Relaxed structures: Pm-3m PrHg(110) on Pm-3m NdHg(110)

1 cell of PrHg(110) on 1 of NdHg(110), with [001] along [001]; the film is strained by −0.7% and −0.7% in the plane and +0.8% along its normal. The learned potential PET-MAD placed the film on the substrate, for up to three pairs of terminations. DFT then relaxed up to 6 Å on each side of the interface, with the rest of the substrate held and the rest of the film rigid, and the same atoms of each slab alone.

The interface (10 Hg, 5 Nd and 5 Pr atoms), relaxed in r2SCAN+rVV10:
20
Lattice="3.8 0 0 0 5.3741 0 0 0 38.4" pbc="T T F"
Nd 3.796 5.356 6.5
Hg 1.896 2.67 6.745
Hg 1.909 5.372 9.196
Nd 0.001 2.682 9.48
Nd 0 0 12.205
Hg 1.9 2.687 12.205
Hg 1.897 0.019 14.915
Nd 3.798 2.702 14.915
Hg 1.895 2.707 17.532
Nd 3.795 0.022 17.598
Hg 1.891 0.043 20.341
Pr 3.791 2.729 20.314
Pr 3.79 0.05 23.022
Hg 1.89 2.736 23.054
Hg 1.888 0.055 25.779
Pr 3.788 2.742 25.779
Pr 3.79 0.051 28.501
Hg 1.898 2.742 28.788
Hg 1.885 0.039 31.232
Pr 3.785 2.725 31.477

The strained slab of Pm-3m PrHg(110) alone (5 Hg and 5 Pr atoms), relaxed in r2SCAN+rVV10:
10
Lattice="3.8 0 0 0 5.3741 0 0 0 25.6" pbc="T T F"
Hg 1.877 0.051 7.448
Pr 3.777 2.737 7.385
Hg 1.878 2.739 9.97
Pr 3.778 0.052 10.079
Hg 1.876 0.055 12.785
Pr 3.776 2.742 12.785
Pr 3.779 0.051 15.507
Hg 1.886 2.742 15.794
Hg 1.874 0.039 18.238
Pr 3.774 2.725 18.483
